Trigonal InSnSe from first principles

InSnSe was built from InSnTe (R-3m; itself a constructed crystal) by replacing Te by Se.

How was it computed?
Structure relaxed by r2SCAN+D3(BJ) in the program VASP. Relaxed separately: rev-vdW-DF2 (Quantum ESPRESSO), the machine-learned potential SevenNet-l3i5+D3(BJ) and optB88-vdW (VASP).

Computing times, on virtual CPUs of a shared Intel Xeon server
Method | k-points | One run
r2SCAN+D3(BJ) (VASP) | 10×10×10 | not given
rev-vdW-DF2 (Quantum ESPRESSO) | 10×10×10 | 5.2 min on 16 CPUs
optB88-vdW (VASP) | 10×10×10 | not given
r2SCAN+rVV10 (VASP) | 10×10×10 | not given
HSE06+D3(BJ) (VASP) | 10×10×10 | not given
SevenNet-l3i5+D3(BJ) | n/a | under 1 s on 1 CPU
One run is the wall time to compute the 6-atom cell from scratch, at fixed geometry with those k-points, plus any analysis of its bands, orbitals and charges, which differs between methods. HSE06+D3(BJ) (VASP) takes its exact exchange from every second k-point along each axis.

Where are the atoms?
Trigonal, R-3m (No. 166, hexagonal axes), with a = 4.296 Å, c = 35.681 Å
In 6c (0, 0, 0.2391)
Sn 6c (0, 0, 0.3174)
Se 6c (0, 0, 0.1246)

What is known of its stability?
At 0 K, SevenNet-l3i5+D3(BJ) finds no imaginary vibration in a supercell of 24 atoms.

What does the calculation predict?
Property | r2SCAN+D3(BJ) | rev-vdW-DF2 | SevenNet-l3i5+D3(BJ) | optB88-vdW
Formation energy (eV/atom) | −0.371 | −0.268 | −0.331 | −0.273
Volume per atom (Å³) | 31.69 | 32.39 | 31.35 | 32.85
Bulk modulus (GPa) | n/a | n/a | 32 | n/a

It has no band gap in r2SCAN+D3(BJ). It has none in HSE06+D3(BJ) either. The hybrid revPBE0 in the program VASP has no result, as it ends with partly filled bands, in which exact exchange at long range can trap a run.